Relaxed point defects in Ag2SnTe2S (Cmc21)

Each is one defect in a periodic cell, named by the atoms that it adds and removes. Nearby atoms may have rearranged, and its site needn't be the most stable one. Unless it was free, the lattice is the bulk crystal's, which may come from another functional.

One interstitial H atom (Ag16HS8Sn8Te16, charge +1), loosely relaxed in r2SCAN+rVV10:
49
Lattice="0 -7.5021 7.0838 0 -7.5021 -7.0838 13.3506 0 0" pbc="T T T"
Ag 1.867 -8.838 -3.601
Ag 11.416 -8.786 -3.561
Sn 6.692 -8.693 -3.556
Sn 13.34 -4.933 -3.554
Ag 4.61 -5.099 -3.459
Ag 8.622 -5.1 -3.542
Te 8.947 -9.973 -2.789
Te 4.383 -9.905 -2.807
Te 2.226 -6.245 -2.745
Te 11.094 -6.186 -2.703
S 13.323 -10.143 -2.589
S 6.654 -6.381 -2.6
Ag 1.418 -13.993 -0.188
Sn 6.929 -13.97 -0.116
Ag 8.63 -9.963 -0.072
Ag 4.635 -9.771 -0.1
Ag 4.751 -2.539 -0.086
Ag 11.51 -13.747 -0.001
Sn 13.328 -10.06 -0.048
Sn 6.688 -6.345 -0.048
Ag 1.97 -6.187 -0.012
Ag 11.447 -6.244 0.019
Sn 13.339 -2.61 -0.026
Ag 8.587 -2.466 -0.037
H 3.507 -13.377 0.175
Te 9.032 -12.57 0.815
Te 4.787 -12.461 0.831
Te 11.066 -8.853 0.829
Te 2.217 -8.807 0.83
Te 4.43 -5.117 0.836
Te 8.954 -5.094 0.754
Te 2.278 -1.39 0.778
Te 11.085 -1.354 0.8
S 6.68 -8.667 0.907
S 6.631 -1.176 0.949
S 0.018 -12.336 0.991
S 0.019 -4.9 0.963
Ag 11.433 -8.809 3.549
Sn 6.7 -8.733 3.457
Ag 8.629 -5.103 3.475
Sn 13.349 -4.932 3.508
Ag 1.906 -8.778 3.554
Ag 4.778 -5.029 3.56
Te 8.953 -9.961 4.322
Te 4.406 -9.926 4.285
Te 2.282 -6.154 4.339
Te 11.102 -6.186 4.365
S 0.009 -10.139 4.513
S 6.687 -6.419 4.459

One interstitial H atom (Ag16HS8Sn8Te16, charge -1), loosely relaxed in r2SCAN+rVV10:
49
Lattice="0 -7.5021 7.0838 0 -7.5021 -7.0838 13.3506 0 0" pbc="T T T"
H 6.776 -5.897 -4.751
Sn 6.666 -8.596 -3.728
Ag 4.392 -4.851 -3.708
Ag 9.053 -4.827 -3.745
Ag 11.396 -8.822 -3.555
Ag 1.937 -8.827 -3.543
Sn 0.014 -4.91 -3.508
S 6.71 -6.118 -3.413
Te 8.886 -9.765 -2.657
Te 2.238 -6.201 -2.661
S 13.339 -10.111 -2.558
Te 4.454 -9.729 -2.595
Te 11.146 -6.203 -2.64
Sn 6.618 -6.627 -0.359
Sn 6.677 -13.904 -0.112
Ag 1.771 -13.814 -0.049
Ag 11.552 -13.809 -0.028
Sn 0.011 -10.078 0.008
Sn 0 -2.592 0.002
Ag 8.616 -9.928 0.1
Ag 11.227 -6.071 0.123
Ag 2.103 -6.024 0.094
Ag 4.714 -2.703 0.076
Ag 8.616 -2.698 0.055
Ag 4.719 -9.996 0.169
Te 4.337 -12.686 0.616
Te 9.002 -12.623 0.575
Te 2.256 -8.759 0.776
Te 11.106 -8.802 0.807
Te 2.277 -1.374 0.825
Te 11.064 -1.386 0.818
S 6.676 -1.225 0.832
Te 8.735 -5.257 0.931
S 13.334 -4.901 0.946
S 13.349 -12.379 1.031
Te 4.568 -5.244 1.007
S 6.668 -8.739 1.124
Ag 1.939 -8.758 3.505
Ag 11.437 -8.762 3.528
Sn 13.34 -4.891 3.5
Sn 6.673 -8.696 3.569
Ag 8.623 -4.9 3.645
Ag 4.717 -4.848 3.714
Te 2.242 -6.129 4.341
Te 8.975 -9.85 4.436
Te 11.096 -6.14 4.352
S 0.013 -10.094 4.525
Te 4.38 -9.857 4.452
S 6.666 -6.356 4.477

One interstitial H atom (Ag16HS8Sn8Te16, atomic moments summing to 0.7 μB), loosely relaxed in r2SCAN+rVV10:
49
Lattice="0 -7.5021 7.0838 0 -7.5021 -7.0838 13.3506 0 0" pbc="T T T"
S 6.63 -8.737 -5.868
Ag 1.885 -8.814 -3.589
Ag 11.386 -8.785 -3.573
Sn 13.335 -4.94 -3.562
Ag 8.569 -5.07 -3.467
Ag 4.69 -5.038 -3.463
Sn 6.673 -8.808 -3.409
Te 2.25 -6.203 -2.785
Te 4.315 -9.95 -2.694
Te 8.991 -10.023 -2.712
Te 11.092 -6.18 -2.711
S 13.32 -10.129 -2.58
S 6.645 -6.451 -2.537
Sn 7.003 -14.21 -0.34
Ag 1.546 -13.958 -0.156
Ag 1.868 -6.245 -0.065
Ag 11.396 -13.653 0.047
Ag 8.654 -10.062 -0.016
Sn 13.335 -10.062 -0.028
Ag 4.671 -9.926 0.005
Sn 6.696 -6.318 -0.021
Ag 11.479 -6.274 0.007
Sn 13.32 -2.588 -0.012
Ag 4.845 -2.472 -0.023
Ag 8.51 -2.353 -0.037
H 3.517 -13.272 0.262
Te 8.992 -5.024 0.608
Te 4.371 -5.111 0.685
Te 11.079 -8.86 0.849
Te 2.239 -8.823 0.837
Te 2.286 -1.399 0.788
Te 11.068 -1.318 0.787
Te 8.946 -12.62 0.902
Te 4.935 -12.543 0.859
S 6.711 -8.66 0.852
S 0.012 -12.351 0.975
S 0.005 -4.88 0.985
Ag 8.761 -5.069 3.323
Sn 6.669 -8.595 3.374
Ag 4.639 -4.978 3.402
Sn 13.333 -4.932 3.537
Ag 1.933 -8.852 3.562
Ag 11.387 -8.831 3.573
S 6.677 -6.248 4.055
Te 4.455 -9.878 4.348
Te 8.875 -9.905 4.325
Te 2.259 -6.201 4.327
Te 11.102 -6.198 4.392
S 13.34 -10.15 4.521

One interstitial Cu atom (Ag16CuS8Sn8Te16, charge +1), relaxed in r2SCAN+rVV10:
49
Lattice="0 -7.5021 7.0838 0 -7.5021 -7.0838 13.3506 0 0" pbc="T T T"
Cu 3.009 -6.727 -4.928
Ag 1.942 -8.764 -3.628
Ag 8.547 -5.066 -3.582
Sn 13.234 -4.885 -3.573
Ag 11.412 -8.789 -3.523
Sn 6.679 -8.71 -3.541
Ag 4.726 -5.057 -3.545
Te 8.944 -9.965 -2.763
Te 4.388 -9.925 -2.73
Te 11.014 -6.175 -2.726
S 0.025 -10.113 -2.621
S 6.641 -6.403 -2.581
Te 2.152 -6.115 -2.606
Ag 1.795 -13.716 -0.164
Sn 13.316 -10.089 -0.062
Ag 4.903 -2.556 -0.082
Ag 8.607 -2.504 -0.058
Sn 6.704 -13.924 -0.046
Ag 11.387 -13.745 0.007
Ag 8.63 -9.983 -0.044
Ag 4.731 -9.862 -0.026
Sn 6.679 -6.369 -0.031
Ag 11.422 -6.208 -0.018
Sn 13.32 -2.559 0.02
Ag 1.963 -6.288 0.222
Te 2.36 -1.366 0.681
Te 4.42 -12.611 0.755
Te 8.913 -12.592 0.789
Te 2.249 -8.931 0.84
Te 11.078 -8.832 0.801
Te 4.427 -5.111 0.823
Te 8.936 -5.109 0.791
Te 11.051 -1.351 0.843
S 13.308 -12.388 0.953
S 6.699 -8.665 0.957
S 13.339 -4.876 0.956
S 6.709 -1.177 0.988
Ag 11.39 -8.759 3.526
Sn 6.672 -8.71 3.505
Ag 8.563 -5.078 3.503
Ag 4.748 -5.035 3.549
Sn 13.308 -4.925 3.507
Ag 1.867 -8.846 3.558
Te 2.244 -6.19 4.249
Te 8.941 -9.953 4.314
Te 4.393 -9.936 4.318
Te 11.051 -6.145 4.37
S 6.648 -6.412 4.495
S 13.283 -10.116 4.55

One interstitial Cu atom (Ag16CuS8Sn8Te16, charge -1), loosely relaxed in r2SCAN+rVV10:
49
Lattice="0 -7.5021 7.0838 0 -7.5021 -7.0838 13.3506 0 0" pbc="T T T"
Cu 2.854 -6.576 -4.905
Sn 13.238 -4.649 -3.983
Sn 6.681 -8.697 -3.528
Ag 1.947 -8.634 -3.546
Ag 11.313 -8.49 -3.496
Ag 8.81 -5.312 -3.464
Ag 4.553 -5.144 -3.374
Te 4.394 -9.911 -2.711
Te 8.951 -9.904 -2.697
S 13.309 -9.926 -2.746
S 6.653 -6.375 -2.625
Te 2.001 -6.03 -2.535
Te 11.255 -5.995 -2.468
S 0.016 -2.636 -2.323
Ag 2.264 -13.784 -0.369
S 13.34 -12.595 -0.393
Ag 11.067 -13.837 -0.315
Sn 13.345 -10.166 -0.234
Sn 6.687 -6.345 -0.064
Sn 6.714 -13.898 0.031
Ag 8.71 -9.907 0.038
Ag 4.661 -9.759 0.003
Ag 4.846 -2.494 -0.036
Ag 8.727 -2.55 -0.003
Sn 13.333 -2.606 0.147
Ag 1.877 -6.316 0.322
Ag 11.605 -6.308 0.251
Te 8.963 -5.181 0.803
Te 4.428 -5.099 0.779
Te 2.367 -1.321 0.781
Te 8.919 -12.558 0.87
Te 4.479 -12.518 0.862
Te 2.168 -9.002 0.933
Te 11.196 -8.961 0.936
Te 11.072 -1.282 0.884
S 6.7 -8.64 0.963
S 6.749 -1.198 0.995
S 0.045 -4.794 1.238
Sn 6.73 -8.718 3.531
Ag 4.974 -4.938 3.47
Ag 8.393 -4.928 3.474
Ag 1.868 -8.883 3.713
Ag 11.459 -8.898 3.731
Te 2.427 -6.194 3.965
Te 10.922 -6.201 3.994
Sn 13.343 -4.915 3.975
Te 8.947 -10.068 4.326
Te 4.432 -9.938 4.336
S 6.682 -6.429 4.576

One interstitial Cu atom (Ag16CuS8Sn8Te16, atomic moments summing to 0.7 μB), loosely relaxed in r2SCAN+rVV10:
49
Lattice="0 -7.5021 7.0838 0 -7.5021 -7.0838 13.3506 0 0" pbc="T T T"
Cu 2.941 -6.674 -4.918
Sn 13.206 -4.77 -3.739
Ag 1.96 -8.737 -3.596
Ag 11.373 -8.782 -3.5
Sn 6.682 -8.714 -3.526
Ag 4.638 -5.092 -3.46
Ag 8.642 -5.148 -3.536
S 0.022 -10.113 -2.69
Te 8.925 -9.99 -2.715
Te 4.397 -9.939 -2.712
Te 11.076 -6.191 -2.655
S 6.636 -6.399 -2.589
Te 2.072 -6.115 -2.582
S 13.307 -2.618 -2.341
Ag 1.927 -13.73 -0.266
Sn 13.306 -10.159 -0.153
Ag 11.27 -13.757 -0.119
Ag 4.909 -2.515 -0.089
Ag 8.607 -2.524 -0.07
Sn 6.69 -13.893 -0.016
Ag 8.65 -9.926 0.008
Ag 4.695 -9.831 -0.005
Sn 6.68 -6.359 -0.039
Ag 11.468 -6.194 0.047
Sn 13.301 -2.45 0.125
Ag 1.971 -6.284 0.252
S 13.304 -12.484 0.595
Te 2.393 -1.335 0.73
Te 4.424 -12.572 0.807
Te 8.896 -12.56 0.813
Te 11.129 -8.843 0.827
Te 4.441 -5.082 0.81
Te 8.936 -5.12 0.799
Te 2.19 -8.951 0.85
Te 10.982 -1.295 0.882
S 6.68 -8.648 0.97
S 0.013 -4.809 0.993
S 6.727 -1.163 1
Sn 6.683 -8.728 3.522
Ag 8.531 -5.072 3.505
Ag 4.801 -5.027 3.536
Sn 13.331 -4.95 3.515
Ag 1.799 -8.915 3.568
Ag 11.478 -8.862 3.555
Te 2.291 -6.237 4.141
Te 11.041 -6.198 4.24
Te 8.952 -9.985 4.3
Te 4.387 -9.932 4.315
S 6.657 -6.432 4.523

One interstitial Zn atom (Ag16S8Sn8Te16Zn, charge +2), loosely relaxed in r2SCAN+rVV10:
49
Lattice="0 -7.5021 7.0838 0 -7.5021 -7.0838 13.3506 0 0" pbc="T T T"
Zn 3.002 -6.751 -4.957
Ag 2.009 -8.825 -3.628
Ag 4.711 -5.048 -3.568
Sn 13.205 -4.88 -3.583
Ag 11.432 -8.8 -3.526
Sn 6.734 -8.695 -3.519
Ag 8.545 -5.054 -3.54
Te 8.975 -9.977 -2.746
Te 4.437 -9.929 -2.726
Te 11.018 -6.186 -2.719
S 0.048 -10.107 -2.631
S 6.629 -6.385 -2.577
Te 2.124 -6.149 -2.571
Ag 1.859 -13.756 -0.193
Sn 6.768 -13.9 -0.052
Sn 13.341 -10.084 -0.069
Ag 5.025 -2.568 -0.135
Ag 11.399 -13.662 0.009
Ag 8.66 -9.94 -0.031
Ag 4.739 -9.713 -0.038
Sn 6.706 -6.339 -0.025
Ag 11.447 -6.196 -0.021
Ag 8.585 -2.482 -0.038
Sn 13.238 -2.529 0.023
Ag 1.986 -6.257 0.344
Te 2.377 -1.461 0.647
Te 4.463 -12.535 0.715
Te 8.931 -12.537 0.829
Te 11.114 -8.821 0.807
Te 4.453 -5.072 0.831
Te 8.965 -5.086 0.793
S 0.032 -12.404 0.945
Te 2.254 -8.913 0.866
Te 11.017 -1.271 0.853
S 6.735 -8.633 0.964
S 13.341 -4.837 0.957
S 6.71 -1.13 1.008
Ag 11.426 -8.77 3.525
Sn 6.71 -8.703 3.508
Ag 8.591 -5.087 3.505
Sn 13.309 -4.923 3.516
Ag 1.878 -8.843 3.589
Ag 4.793 -5.04 3.552
Te 2.264 -6.179 4.217
Te 4.415 -9.92 4.304
Te 8.969 -9.942 4.335
Te 11.065 -6.16 4.377
S 6.675 -6.405 4.502
S 13.31 -10.125 4.566

One interstitial Zn atom (Ag16S8Sn8Te16Zn), loosely relaxed in r2SCAN+rVV10:
49
Lattice="0 -7.5021 7.0838 0 -7.5021 -7.0838 13.3506 0 0" pbc="T T T"
Zn 5.215 -8.129 -5.657
Ag 11.318 -8.902 -3.524
Ag 8.502 -5.263 -3.465
Sn 0.01 -4.978 -3.549
Sn 6.314 -8.732 -3.416
Ag 2.257 -9.013 -3.317
Ag 4.745 -4.857 -3.202
Te 2.311 -6.233 -2.778
Te 11.083 -6.225 -2.745
S 0.005 -10.1 -2.623
Te 8.774 -9.701 -2.64
S 6.564 -6.407 -2.359
S 13.251 -2.729 -2.443
Te 4.426 -10.095 -1.965
Sn 6.855 -13.708 -0.453
Ag 4.416 -2.476 -0.438
S 6.772 -1.162 -0.271
Ag 9.005 -2.439 -0.231
Sn 13.283 -10.039 -0.069
Ag 1.941 -13.575 -0.017
Ag 11.404 -13.565 0.007
Ag 2.084 -6.19 -0.025
Ag 11.441 -6.15 -0.021
Ag 8.559 -9.957 0.088
Sn 6.716 -6.257 0.115
Sn 0.1 -2.63 0.079
Ag 4.686 -10.106 0.829
Te 11.048 -8.769 0.771
Te 9.021 -4.968 0.78
Te 4.436 -4.903 0.835
Te 11.241 -1.229 0.835
Te 8.934 -12.593 0.88
Te 2.14 -8.794 0.889
Te 4.577 -13.023 1.012
S 0.022 -12.315 0.984
S 0.07 -4.934 1.007
Te 2.319 -1.204 0.963
S 6.733 -8.518 1.116
Ag 11.54 -8.727 3.474
Ag 1.383 -8.639 3.496
Ag 4.634 -4.786 3.545
Ag 8.841 -4.735 3.5
Sn 0.025 -4.921 3.562
Sn 6.811 -8.573 3.696
Te 4.295 -9.66 3.903
Te 9.071 -10.054 4.084
S 6.771 -6.101 4.158
Te 2.276 -6.198 4.373
Te 11.104 -6.155 4.374

One interstitial Zn atom (Ag16S8Sn8Te16Zn, charge +1, atomic moments summing to 0.7 μB), relaxed in r2SCAN+rVV10:
49
Lattice="0 -7.5021 7.0838 0 -7.5021 -7.0838 13.3506 0 0" pbc="T T T"
Zn 3.112 -6.773 -4.885
Sn 13.199 -4.882 -3.683
Ag 1.989 -8.791 -3.49
Ag 11.439 -8.84 -3.5
Sn 6.727 -8.71 -3.534
Ag 8.579 -5.091 -3.537
Ag 4.744 -5.026 -3.547
Te 4.445 -9.957 -2.721
Te 8.96 -9.988 -2.735
Te 11.048 -6.217 -2.71
S 0.04 -10.159 -2.608
S 6.643 -6.401 -2.574
Te 2.114 -6.083 -2.553
Ag 1.904 -13.773 -0.137
Sn 13.331 -10.083 -0.071
Ag 4.89 -2.453 -0.087
Sn 13.242 -2.548 -0.074
Sn 6.77 -13.882 -0.04
Ag 11.394 -13.716 -0.018
Ag 8.622 -9.949 -0.021
Ag 4.806 -9.732 -0.047
Sn 6.71 -6.309 -0.021
Ag 11.478 -6.128 -0.013
Ag 8.629 -2.437 -0.024
Ag 1.998 -6.25 0.357
Te 4.488 -12.491 0.736
Te 11.091 -8.789 0.727
Te 8.946 -12.537 0.83
Te 2.28 -8.922 0.791
Te 8.969 -5.058 0.783
Te 4.459 -5.033 0.808
Te 2.385 -1.386 0.808
S 0.018 -12.417 0.855
Te 11.004 -1.269 0.897
S 6.743 -8.595 0.992
S 0.017 -4.865 1.049
S 6.707 -1.122 0.995
Ag 11.362 -8.772 3.443
Ag 1.868 -8.862 3.502
Sn 6.696 -8.708 3.536
Ag 4.75 -5.076 3.536
Ag 8.575 -5.083 3.494
Sn 13.314 -4.991 3.545
S 13.261 -10.137 4.345
Te 8.953 -9.963 4.338
Te 4.395 -9.91 4.318
Te 2.275 -6.244 4.267
Te 11.033 -6.194 4.364
S 6.668 -6.401 4.509

One interstitial Co atom (Ag16CoS8Sn8Te16, charge +3), loosely relaxed in r2SCAN+rVV10:
49
Lattice="0 -7.5021 7.0838 0 -7.5021 -7.0838 13.3506 0 0" pbc="T T T"
Ag 11.353 -8.845 -3.66
Sn 6.659 -8.767 -3.595
Ag 8.727 -5.404 -3.553
Sn 0.043 -4.872 -3.565
Ag 1.825 -8.664 -3.53
Ag 4.87 -4.807 -3.524
Te 4.302 -9.944 -2.943
Te 2.401 -6.06 -2.842
Te 8.929 -9.99 -2.742
Te 11.207 -6.27 -2.675
S 13.307 -10.101 -2.626
S 6.64 -6.457 -2.628
Ag 4.385 -9.68 -0.256
Ag 8.609 -2.686 -0.318
Sn 6.933 -14.065 -0.077
Ag 1.488 -13.887 -0.117
Sn 13.299 -10.002 -0.084
Ag 8.583 -9.825 -0.058
Sn 6.842 -6.626 -0.068
Ag 1.993 -6.019 -0.133
Ag 11.602 -13.777 0.015
Sn 13.275 -2.522 -0.024
Ag 11.448 -6.164 0.076
Ag 4.703 -2.698 0.216
Te 10.898 -1.355 0.722
Te 9.04 -12.491 0.841
Te 11.024 -8.788 0.806
Te 2.118 -8.637 0.82
Te 8.985 -5.152 0.8
Te 2.223 -1.331 0.83
Te 5.117 -12.258 0.85
Te 4.565 -5.393 0.881
S 0.036 -4.823 0.946
S 6.752 -1.323 0.911
S 13.342 -12.274 0.986
S 6.466 -9.168 1.191
Co 7.145 -11.174 1.99
Ag 1.809 -8.757 3.542
Ag 11.312 -8.802 3.532
Ag 8.681 -5.096 3.511
Sn 0.022 -4.91 3.506
Ag 4.767 -5.094 3.598
Sn 6.431 -8.704 3.666
Te 8.765 -10.113 3.99
Te 2.285 -6.164 4.395
Te 11.117 -6.188 4.402
S 13.245 -10.099 4.511
S 6.743 -6.383 4.498
Te 4.187 -9.907 4.604

One interstitial Co atom (Ag16CoS8Sn8Te16, charge +1, atomic moments summing to 3.4 μB), loosely relaxed in r2SCAN+rVV10:
49
Lattice="0 -7.5021 7.0838 0 -7.5021 -7.0838 13.3506 0 0" pbc="T T T"
S 5.661 -8.444 -5.44
Co 3.812 -7.173 -4.96
Ag 4.894 -4.897 -3.769
Ag 2.091 -8.927 -3.576
Ag 11.441 -8.746 -3.609
Ag 8.551 -5.19 -3.551
Sn 13.328 -4.915 -3.637
Sn 6.502 -8.833 -3.174
Te 2.348 -6.147 -2.897
Te 8.954 -9.928 -2.809
Te 11.118 -6.176 -2.669
S 0.016 -10.104 -2.645
S 6.588 -6.415 -2.474
Te 4.283 -10.116 -2.318
Sn 7.164 -14.457 -0.165
Ag 8.263 -2.117 -0.234
Sn 13.342 -10.062 -0.075
Ag 8.64 -10.003 -0.081
Ag 1.983 -6.179 -0.107
Ag 5.277 -2.694 -0.129
Ag 11.393 -13.638 0
Sn 6.678 -6.255 0.019
Sn 13.23 -2.504 0.029
Ag 2.099 -13.76 0.078
Ag 11.336 -6.114 0.088
Ag 4.605 -9.992 0.436
Te 4.776 -12.821 0.563
Te 8.879 -4.755 0.654
Te 2.377 -1.506 0.687
Te 8.963 -12.563 0.835
Te 11.066 -8.816 0.781
Te 10.908 -1.273 0.789
S 0.08 -12.384 0.895
Te 2.171 -8.735 0.909
S 6.74 -8.606 0.892
Te 4.374 -5.091 0.882
S 0.036 -4.834 0.942
Sn 6.8 -8.575 3.408
Ag 8.747 -5.05 3.391
Ag 11.509 -8.847 3.498
Sn 0.013 -4.935 3.493
Ag 4.739 -5.071 3.592
Ag 1.97 -8.806 3.652
Te 8.979 -10.004 4.201
Te 4.567 -9.871 4.336
S 6.784 -6.316 4.329
Te 11.109 -6.209 4.33
Te 2.256 -6.182 4.406
S 0.058 -10.171 4.554

One interstitial Co atom (Ag16CoS8Sn8Te16, charge -1, atomic moments summing to 1.9 μB), loosely relaxed in r2SCAN+rVV10:
49
Lattice="0 -7.5021 7.0838 0 -7.5021 -7.0838 13.3506 0 0" pbc="T T T"
Co 5.181 -7.93 -6.039
Sn 6.346 -8.511 -3.798
Ag 11.218 -8.894 -3.45
Sn 13.3 -4.955 -3.524
Ag 2.15 -8.984 -3.43
Ag 8.439 -5.2 -3.427
Ag 4.622 -4.942 -3.175
Te 8.649 -9.687 -2.698
Te 2.183 -6.268 -2.69
Te 11.031 -6.206 -2.729
S 13.327 -10.094 -2.629
S 6.533 -6.384 -2.353
S 13.198 -2.695 -2.436
Te 4.474 -9.933 -2.274
Ag 4.496 -2.716 -0.401
S 6.827 -1.325 -0.317
Sn 6.779 -13.8 -0.232
Ag 9.143 -2.572 -0.241
Sn 13.318 -10.061 -0.062
Ag 11.318 -13.654 0.037
Ag 1.903 -13.534 0.034
Ag 8.435 -9.931 0.024
Ag 11.404 -6.144 -0.007
Sn 6.656 -6.386 0.139
Ag 1.978 -6.338 0.061
Sn 0.216 -2.591 0.089
Ag 4.935 -10.04 0.446
Te 11.05 -8.805 0.717
Te 8.934 -5.061 0.841
Te 8.896 -12.562 0.916
Te 2.255 -8.96 0.885
Te 4.375 -5.081 0.909
Te 11.29 -1.293 0.891
Te 2.493 -1.183 0.915
S 13.285 -12.34 1.001
S 0.04 -4.934 1.013
Te 4.462 -12.853 1.078
S 6.758 -8.541 1.312
Ag 11.538 -8.664 3.414
Ag 1.455 -8.704 3.491
Ag 4.602 -4.872 3.636
Sn 13.325 -4.913 3.565
Ag 8.698 -4.77 3.555
Te 4.236 -9.727 3.976
Te 9.106 -10.03 4.091
Sn 6.747 -8.648 4.053
Te 2.208 -6.205 4.413
S 6.699 -6.154 4.372
Te 11.042 -6.13 4.389

One interstitial Co atom (Ag16CoS8Sn8Te16, charge -3), relaxed in r2SCAN+rVV10:
49
Lattice="0 -7.5021 7.0838 0 -7.5021 -7.0838 13.3506 0 0" pbc="T T T"
Te 3.098 -8.341 -5.867
Co 5.485 -7.534 -5.582
Ag 11.162 -8.617 -3.955
S 0.112 -9.954 -3.778
Ag 8.541 -5.23 -3.841
Ag 4.351 -4.635 -3.823
Sn 6.315 -8.969 -3.658
S 6.306 -6.464 -3.747
Sn 13.307 -4.897 -3.369
Ag 2.282 -8.851 -3.143
Te 8.825 -9.662 -2.768
Te 10.989 -6.208 -2.665
Te 2.298 -6.128 -2.589
S 13.321 -2.721 -2.317
Te 4.477 -9.967 -1.858
Sn 13.28 -10.382 -0.452
Sn 6.456 -6.449 -0.371
Sn 7.087 -13.754 -0.146
Ag 1.573 -13.869 0.005
Ag 8.635 -9.333 -0.026
Ag 9.018 -2.882 0.011
Ag 5.07 -2.431 0.03
Ag 11.517 -13.593 0.14
Ag 11.126 -6.435 0.075
Ag 2.139 -6.089 0.201
Te 11.289 -1.325 0.405
Sn 0.479 -2.599 0.507
Te 4.402 -12.917 0.559
Te 9.129 -12.114 0.59
S 7.206 -1.13 0.56
Te 2 -8.829 0.827
S 13.206 -5.102 0.844
Te 11.232 -9.027 0.995
Te 8.723 -5.361 0.965
Te 4.49 -4.903 1.049
Ag 4.446 -10.126 1.091
S 0.069 -12.35 1.242
S 6.536 -8.587 1.176
Sn 13.308 -4.893 3.309
Ag 1.562 -8.806 3.506
Sn 6.72 -8.589 3.637
Ag 8.769 -4.84 3.677
Ag 11.376 -8.832 3.773
Ag 4.539 -4.827 3.789
Te 8.87 -10.119 4.319
Te 4.329 -9.688 4.443
Te 2.097 -6.213 4.409
Te 11.142 -6.113 4.428
S 6.692 -6.231 4.456

One interstitial Co atom (Ag16CoS8Sn8Te16, charge -2, atomic moments summing to 1.2 μB), loosely relaxed in r2SCAN+rVV10:
49
Lattice="0 -7.5021 7.0838 0 -7.5021 -7.0838 13.3506 0 0" pbc="T T T"
Co 5.263 -7.867 -6.157
Te 2.754 -8.505 -5.916
Sn 6.245 -8.477 -3.847
Ag 11.181 -8.9 -3.528
Ag 8.473 -5.245 -3.459
Sn 13.263 -4.919 -3.548
Ag 2.061 -8.971 -3.288
Ag 4.615 -4.94 -3.226
Te 8.602 -9.659 -2.791
Te 11.041 -6.235 -2.717
S 13.258 -10.136 -2.612
Te 2.144 -6.2 -2.629
S 6.516 -6.373 -2.377
Te 4.446 -9.98 -2.304
Sn 6.807 -13.698 -0.164
Ag 4.552 -2.686 -0.248
Ag 9.302 -2.562 -0.235
S 6.918 -1.339 -0.243
Sn 13.32 -10.082 -0.059
Ag 8.321 -9.872 -0.08
Ag 11.315 -13.741 0.037
Ag 1.864 -13.598 0.046
Ag 11.364 -6.151 0.024
Sn 0.531 -2.642 -0.023
Ag 1.904 -6.356 0.134
Sn 6.638 -6.387 0.126
Ag 5.068 -10.003 0.362
Te 11.019 -8.85 0.619
Te 2.283 -9.002 0.841
Te 8.909 -5.047 0.83
Te 11.521 -1.366 0.829
Te 8.95 -12.469 0.89
Te 4.333 -5.125 0.916
Te 4.465 -12.719 1.043
S 13.257 -12.363 0.987
S 13.332 -4.975 1.085
S 6.772 -8.501 1.371
Ag 11.422 -8.636 3.312
Ag 1.465 -8.75 3.443
Ag 8.65 -4.773 3.548
Sn 13.278 -4.962 3.563
Ag 4.58 -4.948 3.637
Te 9.072 -10.055 4.1
Te 4.2 -9.737 4.112
Sn 6.72 -8.668 4.202
Te 2.164 -6.258 4.433
S 6.689 -6.163 4.43
Te 10.981 -6.148 4.393
S 13.073 -10.168 4.488

One interstitial Co atom (Ag16CoS8Sn8Te16, atomic moments summing to 2.7 μB), loosely relaxed in r2SCAN+rVV10:
49
Lattice="0 -7.5021 7.0838 0 -7.5021 -7.0838 13.3506 0 0" pbc="T T T"
Co 5.055 -8.297 -5.789
Ag 11.311 -8.811 -3.477
Sn 6.221 -8.739 -3.5
Ag 8.328 -5.204 -3.544
Sn 0.012 -5.004 -3.507
Ag 4.8 -4.674 -3.538
Ag 2.305 -8.97 -3.125
Te 8.734 -9.682 -2.769
Te 2.379 -6.145 -2.793
Te 11.029 -6.139 -2.739
S 13.339 -10.066 -2.589
S 6.426 -6.376 -2.429
S 13.289 -2.721 -2.448
Te 4.47 -10.078 -1.806
Ag 4.365 -2.717 -0.499
Sn 6.889 -13.82 -0.399
Ag 8.952 -2.477 -0.142
S 6.753 -1.225 -0.078
Ag 1.692 -13.802 -0.02
Ag 11.386 -13.604 0.019
Sn 13.249 -10.049 -0.034
Ag 8.563 -9.926 -0.036
Sn 6.688 -6.298 0.036
Ag 2.11 -6.159 -0.046
Ag 11.514 -6.196 -0.039
Sn 0.099 -2.617 0.083
Te 9.014 -5.064 0.717
Te 11.02 -8.776 0.806
Te 4.496 -13.235 0.887
Te 8.933 -12.546 0.856
Te 2.128 -8.797 0.869
Te 11.236 -1.267 0.859
S 13.328 -12.319 1.023
S 6.659 -8.589 1.032
Te 4.456 -4.983 0.955
S 0.072 -4.931 1.011
Ag 4.54 -10.388 1.118
Te 2.336 -1.284 1.103
Ag 8.83 -4.749 3.434
Ag 11.502 -8.753 3.527
Ag 1.32 -8.562 3.452
Sn 6.863 -8.543 3.552
Sn 0.005 -4.882 3.568
Ag 4.654 -4.736 3.677
Te 4.314 -9.503 3.973
Te 9.048 -10.058 4.163
S 6.8 -6.135 4.197
Te 2.246 -6.168 4.409
Te 11.091 -6.144 4.369
